Relaxed structures from a DFT study of interstitial N in HfZrO4 (P21)

They can include metastable forms and reference structures, such as a clean host or a free molecule. Learned potentials proposed many of the starting structures, and made any amorphous part.

A periodic cell (Hf16NO64Zr16, charge -3), relaxed in r2SCAN:
97
Lattice="-0.0046 0 10.5321 10.0993 0 5.2652 -0.0023 10.1551 5.266" pbc="T T T"
O 2.184 0.565 1.83
Zr 1.354 2.379 2.627
O 5.211 1.32 3.9
O 0.181 6.342 3.881
O 0.177 3.813 4.147
N 2.404 1.347 4.189
O 7.883 0.741 4.571
O 2.86 5.925 4.609
Hf 3.795 2.642 5.01
Hf 6.153 0.043 5.431
Hf 1.178 5.113 5.438
O 2.144 8.323 5.905
O 7.253 3.312 5.966
O 2.241 3.42 6.048
O 9.94 1.261 6.399
O 4.815 1.371 6.474
O 4.857 6.415 6.479
O 4.893 3.908 6.702
O 2.181 0.709 7.189
O 7.181 0.781 7.166
O 2.107 5.788 7.221
O 7.21 5.79 7.216
Zr 1.176 2.569 7.71
Zr 6.197 2.615 7.731
Zr 1.155 7.639 7.71
Zr 6.234 7.663 7.721
Zr 8.866 0.028 7.997
Zr 3.916 0.055 8.047
Zr 3.828 5.131 8.086
Zr 8.933 5.053 8.074
Zr 3.767 10.127 8.312
O 2.968 8.101 8.476
O 2.892 3.243 8.613
O 7.881 3.304 8.639
O 8.005 8.317 8.576
O 10.003 1.352 8.974
O 0.167 1.29 9.083
O 5.231 1.321 9.13
O 5.221 6.362 9.141
O 0.185 6.38 9.159
O 5.448 8.853 9.265
O 0.274 8.95 9.295
O 0.205 3.825 9.362
O 5.226 3.846 9.355
O 7.828 0.736 9.836
O 2.864 0.759 9.805
O 2.866 5.726 9.887
O 7.887 5.858 9.856
Hf 8.919 7.648 10.348
O 3.462 9.667 10.317
Hf 8.91 2.512 10.36
Hf 3.867 2.58 10.381
Hf 3.864 7.658 10.352
Hf 1.179 0.013 10.658
Hf 6.178 0.057 10.746
Hf 6.213 5.117 10.703
Hf 1.428 10.099 10.668
Hf 1.172 5.056 10.787
O 7.232 3.31 11.247
O 2.032 8.057 11.219
O 2.197 3.235 11.281
O 7.301 8.401 11.264
O 9.979 1.294 11.665
O 4.874 1.372 11.741
O 4.884 6.434 11.745
O 9.886 6.371 11.744
O 9.901 8.902 11.9
O 9.905 3.831 11.977
O 4.859 3.896 11.951
O 5.012 8.929 12.045
O 7.226 0.772 12.467
O 2.133 5.781 12.504
O 7.208 5.791 12.484
Zr 6.211 2.605 13.004
Zr 1.17 7.623 13.022
Zr 6.292 7.652 13.041
Zr 8.922 0.025 13.296
Zr 3.895 5.231 13.344
Zr 8.925 5.101 13.367
O 2.926 8.354 13.835
O 7.946 3.269 13.892
O 2.882 3.578 13.883
O 7.997 8.33 13.902
O 5.267 6.432 14.447
O 5.274 3.888 14.582
O 0.202 8.906 14.572
O 5.263 8.953 14.626
O 7.909 5.858 15.123
Hf 8.935 2.547 15.66
Hf 3.885 7.702 15.661
Hf 8.994 7.681 15.658
Hf 6.231 5.125 15.998
O 7.263 8.391 16.507
O 9.866 6.352 17.035
O 9.894 3.808 17.229
O 9.912 8.91 17.193
O 4.841 8.957 17.209

A periodic cell (Hf16NO64Zr16, charge -1), relaxed in r2SCAN:
97
Lattice="-0.0046 0 10.5321 10.0993 0 5.2652 -0.0023 10.1551 5.266" pbc="T T T"
O 2.087 0.003 1.908
Zr 1.139 2.747 2.481
O 2.833 3.401 3.442
O 0.238 1.344 3.842
O 5.287 1.316 3.889
O 0.178 6.392 3.862
O 0.157 3.896 4.109
O 2.895 0.736 4.567
O 7.945 0.743 4.582
O 2.879 5.822 4.581
Hf 3.884 2.565 5.089
Hf 6.25 0.036 5.441
Hf 1.196 0.05 5.414
Hf 1.199 5.129 5.453
O 2.087 8.127 5.835
O 2.21 3.293 5.994
O 7.236 3.282 5.963
O 4.867 1.288 6.467
O 9.979 1.323 6.474
O 4.848 6.349 6.465
O 4.861 3.816 6.69
O 2.162 0.722 7.19
O 7.237 0.731 7.189
O 2.136 5.734 7.242
O 7.186 5.792 7.193
Zr 1.194 2.585 7.737
Zr 6.22 7.628 7.721
Zr 1.218 7.657 7.698
Zr 6.208 2.562 7.774
Zr 3.888 0.012 8.035
Zr 8.974 0.063 8.04
Zr 3.863 5.049 8.124
Zr 8.887 5.145 8.085
Zr 3.938 10.146 8.066
O 7.942 3.272 8.611
O 2.973 8.234 8.581
O 7.951 8.318 8.584
O 2.887 3.184 8.689
O 0.198 1.303 9.126
O 5.221 1.257 9.116
O 5.238 6.349 9.132
O 0.17 6.412 9.109
O 0.198 3.858 9.343
O 0.22 8.943 9.295
O 5.293 8.91 9.321
O 5.227 3.796 9.375
O 2.859 0.609 9.838
O 7.946 0.774 9.817
O 7.873 5.835 9.848
O 2.846 5.858 9.842
Hf 8.94 2.584 10.374
Hf 3.89 7.633 10.354
Hf 8.912 7.624 10.357
Hf 3.716 2.393 10.54
Hf 6.191 5.058 10.702
Hf 1.145 5.184 10.687
O 7.279 3.312 11.247
O 2.201 8.389 11.196
O 7.238 8.364 11.217
O 2.202 3.53 11.262
O 5.052 1.268 11.686
O 9.925 1.313 11.718
O 4.851 6.35 11.723
O 9.89 6.364 11.735
O 9.924 3.841 11.948
O 4.88 8.902 11.913
O 9.865 8.901 11.88
O 4.863 3.789 11.992
N 2.584 1.384 12.346
O 7.267 0.705 12.446
O 7.202 5.795 12.465
O 2.132 5.863 12.468
Zr 6.255 2.552 13
Zr 6.244 7.636 12.99
Zr 1.183 7.666 12.98
Zr 8.932 0.031 13.308
Zr 3.849 5.11 13.329
Zr 8.919 5.112 13.325
O 2.917 8.314 13.831
O 7.961 3.259 13.886
O 7.944 8.377 13.865
O 5.233 6.364 14.388
O 5.243 3.834 14.61
O 0.177 8.901 14.552
O 5.268 8.89 14.564
O 7.896 5.85 15.104
Hf 8.927 2.578 15.639
Hf 3.88 7.616 15.608
Hf 8.935 7.668 15.599
Hf 1.109 10.117 15.891
Hf 6.275 10.151 15.909
Hf 6.217 5.089 15.966
O 7.253 8.352 16.49
O 9.875 6.425 17.001
O 9.845 3.904 17.173
O 4.855 8.887 17.154
O 9.922 8.942 17.159

A periodic cell (Hf32NO128Zr32, charge +1), relaxed in r2SCAN:
193
Lattice="10.1016 -10.1551 -0.0009 -10.1016 -10.1551 0.0009 -10.097 0 -10.5312" pbc="T T T"
Hf -13.992 -15.218 -10.37
Hf -8.925 -15.187 -10.351
Hf -19.264 -10.332 -10.405
Hf -3.879 -10.153 -10.364
Hf -13.993 -10.135 -10.373
Hf -8.924 -10.145 -10.366
N -17.638 -9.015 -10.368
Hf -8.925 -5.083 -10.36
Hf -13.95 -5.023 -10.343
O -2.874 -11.981 -9.846
O -12.956 -11.94 -9.842
O -7.903 -11.937 -9.839
O -12.929 -6.852 -9.823
O -7.896 -6.89 -9.836
O -2.838 -6.876 -9.835
O -8.043 -2.016 -9.842
O -7.816 -16.832 -9.707
O -10.309 -13.942 -9.325
O -5.248 -13.933 -9.33
O -10.295 -8.88 -9.338
O -5.242 -8.87 -9.336
O -0.172 -8.879 -9.291
O -15.282 -8.811 -9.301
O -10.317 -3.829 -9.322
O -5.265 -3.785 -9.34
O -15.345 -11.403 -9.151
O -10.278 -16.482 -9.128
O -5.165 -16.428 -9.099
O -10.287 -11.408 -9.134
O -5.232 -11.401 -9.128
O -0.246 -11.443 -9.116
O -10.277 -6.353 -9.123
O -5.222 -6.335 -9.132
O -17.821 -9.385 -8.911
O -13.006 -14.522 -8.615
O -2.875 -14.504 -8.604
O -7.946 -14.449 -8.597
O -12.984 -9.452 -8.601
O -2.892 -9.451 -8.607
O -7.941 -9.449 -8.605
O -7.971 -4.44 -8.569
Zr -8.945 -17.684 -8.06
Zr -13.959 -12.692 -8.087
Zr -8.921 -12.653 -8.06
Zr -3.871 -12.669 -8.058
Zr -8.909 -7.605 -8.063
Zr -3.866 -7.603 -8.07
Zr -13.917 -7.589 -8.048
Zr -8.911 -2.582 -8.041
Zr -11.295 -15.202 -7.733
Zr -6.257 -15.196 -7.729
Zr -16.193 -10.151 -7.681
Zr -11.273 -10.139 -7.731
Zr -6.231 -10.135 -7.731
Zr -1.195 -10.135 -7.708
Zr -11.271 -5.074 -7.726
Zr -6.228 -5.077 -7.733
O -7.208 -17.05 -7.177
O -12.249 -11.996 -7.199
O -7.2 -11.973 -7.187
O -2.166 -11.973 -7.175
O -12.224 -6.915 -7.174
O -7.197 -6.921 -7.173
O -2.149 -6.908 -7.19
O -7.202 -1.791 -7.214
O -9.921 -13.953 -6.672
O -4.873 -13.957 -6.675
O -9.904 -8.88 -6.663
O -4.857 -8.88 -6.668
O 0.226 -8.883 -6.693
O -4.87 -3.798 -6.674
O -14.911 -8.873 -6.632
O -9.929 -3.82 -6.649
O -9.898 -16.492 -6.487
O -4.852 -16.493 -6.463
O -14.931 -11.412 -6.477
O -9.898 -11.408 -6.459
O -4.849 -11.416 -6.467
O 0.195 -11.421 -6.47
O -4.849 -6.338 -6.461
O -9.887 -6.347 -6.447
O 2.837 -9.404 -6.08
O -7.251 -14.487 -5.964
O -2.206 -14.489 -5.965
O -2.182 -9.403 -5.957
O -7.258 -4.32 -5.965
O -2.205 -4.341 -5.97
O -12.276 -9.419 -5.95
O -7.241 -9.415 -5.936
Hf -6.216 -17.755 -5.436
Hf -11.273 -12.689 -5.445
Hf -6.218 -12.694 -5.446
Hf -1.171 -12.695 -5.433
Hf -11.25 -7.618 -5.418
Hf -6.215 -7.614 -5.431
Hf -1.172 -7.606 -5.434
Hf -6.225 -2.54 -5.445
Hf -8.925 -15.234 -5.104
Hf -3.875 -15.233 -5.094
Hf -8.918 -10.155 -5.083
Hf -3.861 -10.154 -5.107
Hf 1.181 -10.156 -5.11
Hf -13.953 -10.145 -5.079
Hf -8.924 -5.082 -5.081
Hf -3.876 -5.08 -5.091
O -2.841 -17.035 -4.564
O 2.206 -11.951 -4.584
O -7.891 -11.947 -4.572
O -2.837 -11.95 -4.562
O -2.847 -6.884 -4.556
O 2.199 -6.887 -4.583
O -2.841 -1.789 -4.566
O -7.88 -6.88 -4.522
O -5.24 -13.959 -4.068
O -0.193 -13.963 -4.059
O -10.27 -8.885 -4.054
O -5.233 -8.894 -4.073
O -0.196 -8.888 -4.083
O 4.848 -8.882 -4.07
O -5.255 -3.811 -4.072
O -0.195 -3.813 -4.082
O -5.236 -16.495 -3.866
O -10.281 -11.432 -3.88
O -5.208 -11.436 -3.892
O -0.17 -11.416 -3.871
O 4.867 -11.418 -3.88
O -0.175 -6.355 -3.883
O -0.168 -16.504 -3.842
O -5.231 -6.357 -3.848
O -7.954 -14.563 -3.356
O 2.173 -9.443 -3.384
O -2.904 -19.594 -3.338
O -2.888 -14.545 -3.334
O 2.162 -14.526 -3.335
O -7.924 -9.465 -3.253
O -2.914 -9.462 -3.328
O -2.894 -4.373 -3.347
Zr -3.872 -17.745 -2.799
Zr -8.918 -12.732 -2.826
Zr -3.847 -12.704 -2.79
Zr 1.183 -12.678 -2.799
Zr -8.904 -7.605 -2.764
Zr -3.874 -7.624 -2.781
Zr 1.193 -7.614 -2.804
Zr -3.886 -2.534 -2.811
Zr -6.232 -15.213 -2.459
Zr -1.179 -15.232 -2.455
Zr -11.312 -10.169 -2.504
Zr -6.181 -10.217 -2.538
Zr -1.183 -10.151 -2.477
Zr 3.872 -10.139 -2.472
Zr -6.232 -5.061 -2.467
Zr -1.18 -5.098 -2.495
O -7.149 -12.126 -2.012
O -2.145 -17.082 -1.915
O -2.133 -11.998 -1.937
O 2.891 -11.978 -1.934
O -2.146 -6.93 -1.938
O 2.901 -6.917 -1.939
O -2.193 -1.847 -1.93
O -7.198 -6.927 -1.834
O -4.871 -13.956 -1.391
O 0.185 -13.959 -1.402
O -9.93 -8.943 -1.414
O -5.028 -8.851 -1.37
O 0.175 -8.893 -1.417
O 5.245 -8.878 -1.405
O -4.876 -3.783 -1.403
O 0.175 -3.845 -1.418
O 0.127 -1.354 -1.271
O -4.849 -16.494 -1.207
O 0.213 -16.52 -1.172
O -4.8 -11.423 -1.243
O 0.196 -11.416 -1.202
O 5.237 -11.406 -1.208
O 0.199 -6.359 -1.203
O -4.78 -6.286 -1.214
O -2.205 -14.489 -0.699
O 2.86 -14.48 -0.7
O 7.926 -9.45 -0.684
O -2.24 -9.394 -0.717
O 2.847 -9.406 -0.717
O -2.195 -4.36 -0.72
O 2.86 -4.37 -0.69
O -7.16 -10.192 -0.519
Hf -1.177 -17.786 -0.167
Hf -6.264 -12.667 -0.186
Hf -1.177 -12.683 -0.172
Hf 3.873 -12.671 -0.171
Hf -1.169 -7.614 -0.174
Hf 3.875 -7.61 -0.177
Hf -1.228 -2.609 -0.181
Hf -6.12 -7.397 -0.058

A periodic cell (Hf16NO64Zr16, charge +3), relaxed in r2SCAN:
97
Lattice="-0.0046 0 10.5321 10.0993 0 5.2652 -0.0023 10.1551 5.266" pbc="T T T"
O 2.278 0.582 2.389
Zr 1.142 2.644 2.503
Zr 4.38 0.072 2.711
O 2.917 3.187 3.369
O 0.171 6.347 3.85
O 0.189 1.302 3.902
O 5.37 1.367 3.942
O 0.21 3.833 4.03
O 2.837 5.808 4.534
O 3.022 0.496 4.564
O 7.966 0.676 4.618
Hf 3.955 2.642 5.135
Hf 1.179 5.079 5.417
Hf 6.262 0.016 5.486
O 7.241 3.263 5.935
O 2.216 3.275 5.954
O 2.172 8.347 5.987
O 4.838 6.342 6.449
O 4.821 1.277 6.455
O 10.081 1.258 6.487
O 4.861 3.828 6.638
O 2.152 5.835 7.149
O 2.126 0.712 7.153
O 7.234 0.734 7.19
O 7.207 5.77 7.15
Zr 1.165 2.543 7.728
Zr 6.243 2.569 7.723
Zr 1.035 7.551 7.664
Zr 6.281 7.563 7.7
Zr 3.852 5.11 8.046
Zr 8.915 5.094 8.042
Zr 3.837 0.016 8.068
Zr 8.918 0.003 8.082
O 2.859 3.297 8.623
O 7.952 3.251 8.6
O 7.946 8.294 8.577
O 2.772 8.754 8.577
N 2.16 10.021 8.866
O 0.181 1.248 9.111
O 5.209 1.284 9.101
O 0.135 6.296 9.083
O 5.185 6.388 9.118
O 0.192 3.781 9.332
O 5.241 3.842 9.292
O 0.081 8.816 9.324
O 5.282 8.899 9.306
O 7.912 0.761 9.838
O 7.872 5.823 9.795
O 2.78 5.981 9.753
O 2.824 0.753 9.927
Hf 3.867 2.58 10.328
Hf 8.868 7.607 10.331
Hf 8.935 2.567 10.35
Hf 3.908 7.632 10.434
Hf 1.166 5.078 10.657
Hf 6.207 5.097 10.674
Hf 1.022 10.099 10.774
O 7.261 3.301 11.221
O 7.206 8.333 11.217
O 2.179 8.353 11.201
O 2.209 3.273 11.272
O 4.882 1.321 11.681
O 9.871 6.344 11.711
O 4.821 6.364 11.713
O 9.808 1.271 11.765
O 4.86 3.834 11.897
O 9.932 3.809 11.902
O 4.849 8.906 11.944
O 9.867 8.882 11.904
O 2.144 5.765 12.421
O 7.172 5.759 12.441
O 7.065 0.626 12.51
Zr 6.275 2.629 12.961
Zr 1.169 7.591 12.978
Zr 6.211 7.616 13.01
Zr 8.859 0.014 13.333
Zr 8.879 5.033 13.304
Zr 3.845 5.072 13.307
O 7.979 3.183 13.872
O 2.832 8.354 13.885
O 7.872 8.366 13.867
O 5.191 6.36 14.373
O 5.255 3.853 14.559
O 0.155 8.871 14.564
O 5.193 8.895 14.588
O 7.863 5.803 15.048
Hf 3.841 7.601 15.606
Hf 8.871 7.562 15.606
Hf 8.952 2.508 15.651
Hf 6.213 5.088 15.938
Hf 1.115 10.064 15.859
Hf 6.251 10.14 15.879
O 7.241 8.35 16.465
O 9.901 6.335 16.958
O 9.889 3.815 17.178
O 4.903 8.848 17.163
O 9.892 8.881 17.194

A periodic cell (Hf16NO64Zr16, charge +3), relaxed in r2SCAN:
97
Lattice="-0.0046 0 10.5321 10.0993 0 5.2652 -0.0023 10.1551 5.266" pbc="T T T"
O 2.114 0.709 1.916
Zr 1.188 2.556 2.472
Zr 3.842 0.065 2.792
O 2.883 3.278 3.348
O 0.162 1.284 3.831
O 5.243 1.357 3.931
O 0.287 6.341 3.852
O 0.2 3.823 4.07
O 7.744 0.271 4.54
O 2.875 0.792 4.574
O 2.903 5.775 4.59
Hf 3.875 2.645 5.082
Hf 1.193 0.021 5.364
Hf 5.851 0.129 5.533
Hf 1.255 5.012 5.465
O 2.135 8.346 5.933
O 2.206 3.256 6.01
O 7.252 3.267 5.974
O 9.836 1.272 6.439
O 4.867 6.383 6.472
O 4.653 1.371 6.587
O 4.899 3.851 6.669
O 7.116 0.708 7.115
O 2.05 0.636 7.236
O 2.208 5.803 7.196
O 7.226 5.853 7.192
Zr 6.104 7.637 7.68
Zr 1.201 2.538 7.772
Zr 6.221 2.568 7.779
Zr 1.194 7.63 7.768
Zr 3.79 0.037 8.149
Zr 8.872 0.031 8.057
Zr 3.88 5.086 8.075
Zr 8.915 5.11 8.057
O 2.905 3.259 8.624
O 7.933 3.296 8.608
O 2.872 8.375 8.599
O 7.882 8.432 8.687
O 0.019 1.309 9.13
O 0.162 6.363 9.126
O 5.248 6.384 9.134
O 5.206 1.293 9.179
O 0.228 3.848 9.348
O 0.15 8.909 9.307
O 5.177 8.951 9.31
O 5.261 3.841 9.351
O 2.776 0.792 9.846
O 7.861 0.793 9.795
O 2.856 5.856 9.823
O 7.962 5.881 9.829
N 8.005 9.112 10.021
Hf 8.923 2.587 10.344
Hf 3.861 7.621 10.344
Hf 3.88 2.588 10.388
Hf 9.244 7.46 10.36
Hf 6.205 0.042 10.71
Hf 1.194 5.129 10.704
Hf 6.253 5.137 10.696
O 7.15 8.508 10.909
O 2.193 3.313 11.247
O 2.197 8.383 11.191
O 7.287 3.375 11.268
O 9.924 1.297 11.659
O 4.884 6.405 11.736
O 4.852 1.313 11.776
O 9.991 6.281 11.774
O 4.876 3.865 11.92
O 9.894 8.861 11.928
O 9.936 3.785 11.968
O 4.848 8.924 11.956
O 2.179 5.823 12.435
O 7.251 5.902 12.433
O 7.24 0.782 12.453
Zr 1.223 7.668 12.936
Zr 6.236 2.614 12.988
Zr 9.018 0.081 13.106
Zr 6.149 7.606 13.109
Zr 3.861 5.113 13.313
Zr 8.912 5.068 13.325
O 7.885 8.352 13.837
O 7.952 3.2 13.936
O 2.935 8.287 13.864
O 5.231 6.381 14.416
O 0.284 8.901 14.469
O 5.259 3.872 14.576
O 5.223 8.914 14.639
O 7.894 5.815 15.089
Hf 3.828 7.628 15.648
Hf 8.905 7.619 15.605
Hf 9.007 2.676 15.694
Hf 6.239 5.084 15.987
Hf 1.12 10.151 15.965
O 7.263 8.41 16.564
O 9.904 6.382 16.997
O 9.9 8.899 17.127
O 9.916 3.841 17.195
O 4.805 8.925 17.184

A periodic cell (Hf16NO64Zr16, charge +3), relaxed in r2SCAN:
97
Lattice="-0.0046 0 10.5321 10.0993 0 5.2652 -0.0023 10.1551 5.266" pbc="T T T"
O 2.178 1.055 2.094
Zr 0.725 2.706 2.32
N 3.035 1.647 2.871
O 2.724 2.824 3.268
O 0.189 1.295 3.825
O 0.187 6.377 3.889
O 5.356 1.258 3.982
O 0.193 3.875 3.984
O 2.847 5.779 4.507
O 2.933 0.647 4.638
O 7.959 0.651 4.559
Hf 3.969 2.494 5.283
Hf 1.169 5.107 5.427
Hf 6.288 0.003 5.497
O 7.122 3.16 5.883
O 2.218 3.28 5.887
O 2.24 8.47 5.994
O 9.9 1.29 6.418
O 4.855 6.298 6.429
O 4.874 1.24 6.56
O 4.862 3.777 6.708
O 7.173 5.708 7.141
O 2.178 5.833 7.139
O 2.171 0.718 7.178
O 7.229 0.702 7.216
Zr 1.16 2.548 7.698
Zr 6.297 7.528 7.698
Zr 1.202 7.637 7.724
Zr 6.254 2.539 7.786
Zr 3.862 5.088 8.06
Zr 8.878 5.187 8.079
Zr 4.168 9.99 8.143
O 8.009 3.238 8.557
O 2.855 3.261 8.614
O 7.993 8.236 8.566
O 2.939 8.348 8.609
O 0.148 1.263 9.058
O 5.222 6.331 9.122
O 0.178 6.352 9.107
O 5.198 1.264 9.154
O 0.164 3.802 9.255
O 5.228 3.796 9.338
O 5.349 8.846 9.348
O 0.22 8.892 9.313
O 7.901 0.754 9.832
O 2.831 5.832 9.816
O 7.871 5.819 9.82
O 2.796 0.75 9.887
Hf 3.821 2.539 10.343
Hf 8.907 2.552 10.362
Hf 3.868 7.606 10.366
Hf 8.921 7.619 10.367
Hf 1.141 5.091 10.634
Hf 6.204 5.066 10.691
Hf 1.151 10.14 10.713
O 7.205 3.258 11.206
O 2.207 8.337 11.236
O 2.073 3.274 11.265
O 7.273 8.35 11.252
O 4.844 1.229 11.727
O 9.888 1.273 11.7
O 4.832 6.346 11.738
O 9.899 6.374 11.74
O 4.772 3.786 11.939
O 9.907 3.82 11.87
O 4.875 8.879 11.942
O 9.951 8.922 11.914
O 2.119 5.714 12.449
O 7.176 5.772 12.437
O 7.156 0.689 12.467
Zr 6.182 2.528 12.969
Zr 1.188 7.599 12.975
Zr 6.25 7.629 13.002
Zr 8.906 5.102 13.3
Zr 3.91 5.195 13.273
Zr 8.91 10.131 13.348
Zr 3.856 10.129 13.355
O 7.867 3.264 13.837
O 2.882 8.292 13.887
O 7.951 8.33 13.877
O 5.244 6.351 14.377
O 5.041 3.801 14.572
O 0.189 8.885 14.554
O 5.226 8.873 14.613
O 7.887 5.801 15.079
Hf 8.829 2.533 15.513
Hf 3.865 7.594 15.638
Hf 8.936 7.603 15.614
Hf 1.079 10.114 15.829
Hf 6.204 5.027 15.914
Hf 6.231 10.14 15.941
O 7.289 8.354 16.495
O 9.661 3.909 17.027
O 9.908 6.371 17
O 4.933 8.814 17.196
O 9.942 8.891 17.174
Zr 8.878 10.13 18.53

A periodic cell (Hf16NO64Zr16, atomic moments summing to 0.8 μB), relaxed in r2SCAN:
97
Lattice="-0.0046 0 10.5321 10.0993 0 5.2652 -0.0023 10.1551 5.266" pbc="T T T"
O 2.503 1.236 2.042
Zr 1.078 2.762 2.497
O 2.817 3.333 3.417
O 0.227 1.328 3.845
O 5.271 1.288 3.921
O 0.16 6.372 3.877
O 0.141 3.875 4.084
O 2.89 0.682 4.614
O 7.924 0.708 4.593
O 2.846 5.816 4.583
Hf 3.856 2.533 5.107
Hf 1.171 0.024 5.438
Hf 6.226 0.018 5.471
Hf 1.166 5.112 5.46
O 2.087 8.194 5.854
O 2.172 3.269 5.978
O 7.211 3.26 5.954
O 4.84 1.275 6.499
O 9.998 1.329 6.468
O 4.825 6.333 6.471
O 4.842 3.808 6.683
O 2.127 0.697 7.218
O 7.231 0.728 7.192
O 2.119 5.749 7.226
O 7.164 5.77 7.187
N 2.025 10.144 7.288
Zr 1.161 2.563 7.736
Zr 6.216 7.596 7.727
Zr 1.191 7.666 7.709
Zr 6.205 2.552 7.751
Zr 3.849 0.009 8.08
Zr 8.958 0.042 8.054
Zr 3.844 5.081 8.092
Zr 8.867 5.142 8.086
Zr 3.961 10.042 8.149
O 2.877 3.209 8.631
O 7.925 3.259 8.61
O 2.984 8.118 8.607
O 7.92 8.296 8.595
O 0.143 1.278 9.104
O 5.209 1.265 9.138
O 0.173 6.387 9.122
O 5.239 6.326 9.153
O 0.174 3.826 9.335
O 0.205 8.923 9.305
O 5.211 3.792 9.365
O 5.268 8.872 9.362
O 7.915 0.754 9.831
O 2.814 0.71 9.913
O 2.86 5.77 9.88
O 7.868 5.811 9.854
Hf 3.827 2.531 10.416
Hf 8.899 2.564 10.378
Hf 3.869 7.585 10.399
Hf 8.884 7.614 10.371
Hf 6.225 0.002 10.679
Hf 1.137 5.127 10.686
Hf 6.187 5.069 10.718
O 7.228 3.279 11.243
O 2.155 3.37 11.244
O 2.174 8.345 11.213
O 7.199 8.336 11.231
O 4.908 1.262 11.717
O 9.888 1.292 11.719
O 9.882 6.362 11.749
O 4.835 6.335 11.761
O 9.891 3.828 11.937
O 9.814 8.893 11.872
O 4.828 3.795 11.959
O 4.85 8.897 11.955
O 7.193 0.697 12.461
O 2.103 5.791 12.476
O 7.187 5.782 12.467
Zr 6.202 2.538 13.008
Zr 1.157 7.633 12.987
Zr 6.225 7.632 13.015
Zr 8.886 0.007 13.3
Zr 8.902 5.1 13.337
Zr 3.829 5.09 13.351
O 7.921 3.241 13.881
O 2.875 8.324 13.862
O 7.932 8.361 13.873
O 5.213 6.352 14.407
O 0.139 8.875 14.545
O 5.205 3.813 14.601
O 5.23 8.889 14.597
O 7.879 5.833 15.105
Hf 8.897 2.546 15.624
Hf 3.862 7.603 15.623
Hf 8.914 7.647 15.612
Hf 1.066 10.098 15.865
Hf 6.194 5.069 15.96
O 7.235 8.351 16.498
O 9.865 6.394 17.003
O 9.82 3.889 17.175
O 4.85 8.863 17.184
O 9.9 8.915 17.171

A periodic cell (Hf16NO64Zr16, atomic moments summing to 0.8 μB), relaxed in r2SCAN:
97
Lattice="-0.0046 0 10.5321 10.0993 0 5.2652 -0.0023 10.1551 5.266" pbc="T T T"
N 2.528 1.262 2.178
Zr 1.081 2.782 2.492
O 2.821 3.367 3.426
O 0.221 1.336 3.842
O 5.297 1.283 3.906
O 0.173 6.376 3.867
O 0.137 3.887 4.091
O 2.904 0.681 4.614
O 7.947 0.702 4.589
O 2.857 5.821 4.57
Hf 3.866 2.531 5.089
Hf 1.185 0.025 5.429
Hf 1.18 5.113 5.448
Hf 6.244 0.019 5.462
O 2.094 8.169 5.846
O 7.219 3.253 5.94
O 2.187 3.271 5.973
O 4.856 1.274 6.486
O 10.039 1.319 6.46
O 4.837 6.33 6.46
O 4.854 3.806 6.667
O 2.143 0.701 7.212
O 7.249 0.733 7.184
O 2.127 5.742 7.22
O 7.174 5.764 7.175
O 2.102 10.144 7.194
Zr 1.178 2.565 7.727
Zr 6.219 2.554 7.74
Zr 1.201 7.645 7.697
Zr 6.237 7.588 7.718
Zr 8.97 0.046 8.048
Zr 3.868 0.012 8.064
Zr 3.857 5.073 8.079
Zr 8.876 5.144 8.078
Zr 4.01 10.053 8.113
O 2.892 3.213 8.627
O 7.934 3.263 8.602
O 2.975 8.183 8.593
O 7.941 8.295 8.584
O 0.168 1.272 9.1
O 5.222 1.266 9.124
O 5.239 6.33 9.135
O 0.179 6.38 9.115
O 0.188 3.822 9.323
O 0.225 8.927 9.292
O 5.225 3.796 9.353
O 5.299 8.868 9.358
O 7.927 0.752 9.823
O 7.871 5.827 9.84
O 2.83 0.72 9.911
O 2.86 5.794 9.856
Hf 3.84 2.533 10.414
Hf 8.916 2.562 10.371
Hf 3.879 7.597 10.377
Hf 8.902 7.617 10.363
Hf 1.145 5.13 10.672
Hf 6.198 5.072 10.707
O 7.242 3.284 11.235
O 2.17 3.375 11.232
O 2.189 8.35 11.208
O 7.229 8.344 11.232
O 4.931 1.252 11.7
O 9.901 1.29 11.716
O 4.846 6.342 11.741
O 9.883 6.357 11.739
O 4.839 3.793 11.949
O 9.905 3.825 11.933
O 4.868 8.898 11.945
O 9.861 8.902 11.873
O 7.207 0.695 12.451
O 2.114 5.791 12.461
O 7.192 5.776 12.46
Zr 6.221 2.542 12.995
Zr 1.173 7.632 12.976
Zr 6.237 7.629 13.004
Zr 8.899 0.008 13.29
Zr 3.841 5.092 13.341
Zr 8.909 5.093 13.327
O 7.939 3.234 13.875
O 2.884 8.336 13.856
O 7.949 8.362 13.864
O 5.223 6.352 14.395
O 0.156 8.879 14.535
O 5.222 3.81 14.585
O 5.245 8.888 14.582
O 7.889 5.833 15.095
Hf 8.915 2.542 15.621
Hf 3.869 7.602 15.613
Hf 8.93 7.647 15.6
Hf 1.088 10.098 15.841
Hf 6.206 5.067 15.945
Hf 6.243 10.149 15.928
O 7.254 8.348 16.488
O 9.878 6.396 16.994
O 9.811 3.893 17.149
O 4.874 8.854 17.168
O 9.913 8.912 17.163
